Relaxed surfaces of TlLiZn2O4 (Pmn21)

Miller indices refer to the conventional cell with roughly a = 6.6 Å, b = 5.7 Å, c = 5.3 Å. A slab's termination, or an adsorbate's site, needn't be the most stable one. Unless it was free, the lattice is the bulk crystal's, which may come from another functional.

A (110) slab (6 Li, 24 O, 6 Tl and 12 Zn atoms), relaxed in r2SCAN+rVV10:
48
Lattice="5.2824 0 0 0 8.7238 0 0 0 26.9721" pbc="T T F"
O 0.779 7.925 7.215
Li 2.609 7.981 7.351
O 3.335 6.275 7.585
Zn 5.164 6.428 7.86
Tl 0.073 0.654 8.537
O 0.732 2.682 8.468
O 3.151 0.624 8.74
Zn 2.547 2.414 8.938
Tl 2.627 5.749 9.484
O 0.453 5.673 9.557
Zn 0.002 3.795 9.877
O 3.339 3.745 9.98
O 0.689 0.062 10.587
Zn 2.649 0.051 10.626
Li 0.002 7.009 11.013
O 3.332 7.015 11.093
O 0.715 3.111 11.58
Li 2.658 3.219 11.722
Zn 0.015 1.295 11.924
O 3.327 1.396 11.883
O 0.685 6.464 12.746
Zn 2.649 6.378 12.816
Tl 0.019 4.442 13.102
O 3.11 4.485 13.176
O 0.469 0.807 13.796
Tl 2.66 0.85 13.87
Zn 0.007 7.638 14.156
O 3.326 7.551 14.226
Zn 2.657 3.997 15.048
O 0.686 3.896 15.089
Li 0.017 2.073 15.251
O 3.356 2.182 15.392
O 0.691 7.001 15.88
Li 2.643 7.007 15.959
Zn 0.008 5.241 16.346
O 3.33 5.23 16.385
O 0.698 1.547 16.992
Zn 2.643 1.497 17.095
O 3.094 8.343 17.415
Tl 5.269 8.267 17.488
Zn 5.189 2.878 18.034
O 0.51 4.668 18.232
Tl 2.714 4.638 18.435
O 3.373 2.61 18.504
Zn 2.523 7.588 19.112
O 0.693 7.741 19.387
Li 5.25 6.035 19.621
O 3.42 6.091 19.757

A (210) slab (8 Li, 32 O, 8 Tl and 16 Zn atoms), relaxed in r2SCAN+rVV10:
64
Lattice="5.2824 0 0 0 13.3105 0 0 0 24.0598" pbc="T T F"
O 0.635 2.568 7.298
O 0.817 12.25 7.262
O 0.328 5.831 7.381
O 0.761 9.054 7.363
Li 2.625 12.458 7.414
Tl 2.319 6.083 7.684
Zn 2.525 9.312 7.7
Zn 2.446 2.569 7.798
Tl 0.039 0.649 8.078
Zn 5.183 4.121 8.146
Zn 0.094 10.674 8.076
Li 5.243 7.606 8.16
O 3.427 10.903 8.175
O 3.133 0.855 8.261
O 3.246 4.199 8.28
O 3.391 7.705 8.43
O 0.698 4.061 10.005
O 0.749 7.595 10.054
O 0.533 10.89 10.124
O 0.708 0.886 10.192
Zn 2.654 0.937 10.213
Li 2.646 4.202 10.176
Tl 2.692 11.032 10.245
Zn 2.691 7.639 10.337
Zn 0.022 2.5 10.996
O 3.337 2.608 10.968
Tl 0.036 5.807 11.027
Zn 0.081 9.189 10.965
O 3.123 5.889 11.117
Li 0.069 12.612 11.068
O 3.409 9.206 11.174
O 3.419 12.766 11.233
O 0.778 9.075 12.827
O 0.481 2.641 12.943
O 0.768 12.635 12.885
Tl 2.677 2.723 13.033
Li 2.71 9.229 12.992
O 0.696 5.922 13.092
Zn 2.664 6.031 13.064
Zn 2.722 12.652 13.095
Zn 0.05 0.892 13.723
Zn 0.013 7.593 13.846
Tl 0.051 10.809 13.815
Li 0.005 4.328 13.883
O 3.349 7.644 13.867
O 3.174 10.951 13.936
O 3.391 0.936 14.006
O 3.34 4.47 14.055
O 0.75 0.825 15.63
O 0.605 4.331 15.78
O 0.491 7.676 15.799
Li 2.602 0.924 15.899
Zn 2.542 4.41 15.914
O 0.786 10.937 15.885
Tl 2.68 7.881 15.982
Zn 2.735 11.167 15.984
Zn 5.087 5.962 16.262
Tl 4.961 2.448 16.376
Zn 5.167 12.529 16.36
Li 5.266 9.383 16.646
O 2.969 2.699 16.678
O 3.403 12.787 16.697
O 3.276 5.963 16.762
O 3.458 9.591 16.798

A (100) slab (4 Li, 16 O, 4 Tl and 8 Zn atoms), relaxed in r2SCAN+rVV10 with the first 16 atoms held:
32
Lattice="5.2824 0 0 0 5.8041 0 0 0 25.8871" pbc="T T F"
Tl 0.011 0.855 10.456
O 3.102 0.942 10.456
O 0.699 4.639 10.456
Li 2.646 4.77 10.456
O 3.328 3.828 11.995
Zn 2.648 2.003 12.068
Zn 0.007 3.801 12.102
O 0.687 1.976 12.174
Li 0.005 1.034 13.713
O 3.34 1.165 13.713
O 0.461 4.862 13.713
Tl 2.652 4.949 13.713
O 0.687 1.976 15.251
Zn 0.007 3.801 15.324
Zn 2.648 2.003 15.358
O 3.328 3.828 15.431
O 3.413 1.215 7.247
Li 5.218 0.947 7.297
O 0.46 4.904 7.267
Tl 2.505 5.189 7.391
O 0.704 1.971 8.725
Zn 2.666 2.057 8.841
Zn 0.001 3.791 8.783
O 3.331 3.866 8.892
Tl 0.016 0.814 16.982
O 3.119 0.987 16.987
O 0.736 4.619 16.974
Li 2.67 4.842 17.091
Zn 2.546 2.299 18.332
Zn 5.125 3.615 18.388
O 3.342 3.926 18.603
O 0.724 1.963 18.666

A (010) slab (4 Li, 16 O, 4 Tl and 8 Zn atoms), relaxed in r2SCAN+rVV10:
32
Lattice="5.2824 0 0 0 6.5128 0 0 0 24.2981" pbc="T T F"
O 3.041 0 7.343
O 3.421 3.256 7.446
Tl 5.112 0 7.533
Li 5.209 3.256 7.59
Zn 2.672 1.742 8.234
Zn 2.672 4.771 8.234
O 0.715 1.728 8.363
O 0.715 4.784 8.363
O 3.342 1.53 10.133
O 3.342 4.983 10.133
Zn 0.013 1.654 10.22
Zn 0.013 4.859 10.22
O 0.706 0 11.01
Li 2.66 0 11.061
O 0.491 3.256 11.241
Tl 2.696 3.256 11.238
Tl 0.055 0 13.06
O 3.132 0 13.057
Li 0.019 3.256 13.237
O 3.348 3.256 13.288
Zn 2.654 1.602 14.078
Zn 2.654 4.91 14.078
O 0.701 1.726 14.166
O 0.701 4.787 14.166
O 3.357 1.528 15.935
O 3.357 4.985 15.935
Zn 0.031 1.515 16.064
Zn 0.031 4.998 16.064
Li 2.567 0 16.708
Tl 2.471 3.256 16.765
O 0.779 0 16.852
O 0.4 3.256 16.955

A (110) slab (10 Li, 40 O, 10 Tl and 20 Zn atoms), relaxed in r2SCAN+rVV10 with the first 32 atoms held:
80
Lattice="5.2824 0 0 0 8.7238 0 0 0 35.6383" pbc="T T F"
O 0.461 0.804 13.866
Tl 2.652 0.862 13.931
Zn 0.007 7.619 14.146
O 3.328 7.557 14.237
O 0.687 3.894 15.021
Zn 2.648 3.992 14.97
Li 0.005 2.119 15.341
O 3.34 2.206 15.439
O 0.699 6.948 15.866
Li 2.646 7.035 15.964
Zn 0.007 5.162 16.335
O 3.328 5.26 16.284
O 0.687 1.597 17.068
Zn 2.648 1.535 17.16
Tl 0.011 8.292 17.374
O 3.102 8.35 17.439
O 0.461 4.666 18.199
Tl 2.652 4.723 18.264
Zn 0.007 2.756 18.479
O 3.328 2.695 18.57
Zn 2.648 7.853 19.303
O 0.687 7.755 19.354
Li 0.005 5.98 19.675
O 3.34 6.067 19.772
O 0.699 2.086 20.199
Li 2.646 2.173 20.297
O 3.328 0.398 20.618
Zn 0.007 0.3 20.668
O 0.687 5.458 21.401
Zn 2.648 5.397 21.493
Tl 0.011 3.43 21.707
O 3.102 3.488 21.772
O 0.785 7.92 7.238
Li 2.613 7.977 7.374
O 3.34 6.269 7.599
Zn 5.17 6.418 7.871
O 0.73 2.674 8.441
Tl 0.074 0.644 8.564
O 3.152 0.62 8.76
Zn 2.544 2.414 8.913
Tl 2.634 5.744 9.501
O 0.459 5.66 9.57
Zn 0.005 3.776 9.859
O 3.343 3.73 9.968
O 0.693 0.07 10.617
Zn 2.652 0.067 10.654
Li 0.007 7.016 11.008
O 3.341 7.026 11.094
O 0.72 3.083 11.562
Li 2.66 3.196 11.708
O 3.33 1.387 11.935
Zn 0.017 1.281 11.979
O 0.692 6.473 12.73
Zn 2.654 6.396 12.817
Tl 0.02 4.447 13.047
O 3.114 4.494 13.122
O 0.472 8.522 22.516
Tl 2.661 8.568 22.591
Zn 0.013 6.619 22.821
O 3.333 6.543 22.908
O 0.688 2.905 23.703
Zn 2.658 3.011 23.659
Li 0.019 1.096 23.931
O 3.361 1.209 24.076
O 0.7 5.99 24.544
Li 2.648 6 24.63
Zn 0.011 4.225 24.985
O 3.334 4.222 25.021
O 0.702 0.561 25.671
Zn 2.646 0.516 25.779
Tl 5.276 7.271 26.137
O 3.1 7.355 26.069
Zn 5.185 1.878 26.725
O 0.511 3.672 26.878
Tl 2.715 3.647 27.074
O 3.371 1.617 27.197
Zn 2.529 6.597 27.767
O 0.698 6.746 28.039
Li 5.254 5.039 28.264
O 3.426 5.095 28.4

A (210) slab (12 Li, 48 O, 12 Tl and 24 Zn atoms), relaxed in r2SCAN+rVV10 with the first 32 atoms held:
96
Lattice="5.2824 0 0 0 13.3105 0 0 0 29.7397" pbc="T T F"
O 0.699 9.108 12.88
Li 2.646 9.222 12.944
O 0.687 12.687 12.918
O 0.461 2.647 12.989
Tl 2.652 2.723 13.031
Zn 2.648 6.021 12.995
Zn 2.648 12.659 13.025
O 0.687 5.944 13.075
O 3.328 7.648 13.825
Zn 0.007 0.933 13.875
Zn 0.007 7.572 13.904
Tl 0.011 10.87 13.868
O 3.102 10.945 13.911
O 3.328 0.905 13.981
Li 0.005 4.371 13.956
O 3.34 4.484 14.02
O 0.699 0.859 15.72
Li 2.646 0.973 15.784
O 0.687 4.439 15.758
O 0.461 7.709 15.829
Zn 2.648 11.083 15.835
Zn 2.648 4.411 15.865
Tl 2.652 7.785 15.871
O 0.687 11.006 15.915
Tl 0.011 2.621 16.708
Zn 0.007 5.995 16.715
Zn 0.007 12.633 16.744
O 3.328 12.71 16.665
O 3.102 2.697 16.751
O 3.328 5.967 16.821
Li 0.005 9.432 16.796
O 3.34 9.546 16.86
O 0.604 2.553 7.295
O 0.721 9.049 7.344
O 0.785 12.243 7.269
O 0.303 5.82 7.418
Li 2.594 12.457 7.391
Tl 2.307 6.053 7.668
Zn 2.49 9.3 7.656
Zn 2.418 2.549 7.774
Tl 0.012 0.639 8.1
Zn 0.059 10.664 8.074
O 3.391 10.892 8.135
Zn 5.164 4.099 8.168
Li 5.22 7.605 8.17
O 3.103 0.841 8.254
O 3.223 4.173 8.268
O 3.357 7.702 8.396
O 0.673 4.042 10.025
O 0.707 7.623 10.071
O 0.48 10.891 10.127
O 0.678 0.888 10.206
Zn 2.624 0.944 10.205
Li 2.624 4.184 10.166
Tl 2.639 11.021 10.193
Zn 2.656 7.644 10.295
Zn 0.006 2.49 11.049
O 3.319 2.601 10.974
Tl 0.023 5.811 11.016
Zn 0.034 9.204 11.013
O 3.102 5.891 11.068
Li 0.022 12.622 11.092
O 3.354 9.209 11.153
O 3.369 12.746 11.197
O 0.728 5.908 18.543
Li 2.663 6.032 18.647
O 0.713 9.445 18.587
Zn 2.647 2.854 18.69
Zn 2.676 9.451 18.726
O 0.461 12.763 18.672
Tl 2.664 12.843 18.724
O 0.678 2.743 18.766
Zn 0.015 11.01 19.444
Zn 5.265 4.4 19.535
O 3.319 4.456 19.534
Tl 5.281 7.633 19.547
Li 5.266 1.16 19.574
O 3.121 7.763 19.612
O 3.314 1.301 19.714
O 3.348 11.031 19.669
O 0.716 10.953 21.343
O 0.582 1.171 21.472
O 0.462 4.503 21.485
Zn 2.523 1.245 21.572
Tl 2.653 4.705 21.64
O 0.75 7.762 21.605
Li 2.579 11.049 21.57
Zn 2.7 7.991 21.666
Zn 5.059 2.795 21.965
Zn 5.131 9.354 22.083
Tl 4.949 12.601 22.072
Li 5.235 6.198 22.349
O 2.945 12.834 22.322
O 3.245 2.79 22.445
O 3.362 9.606 22.395
O 3.426 6.411 22.471
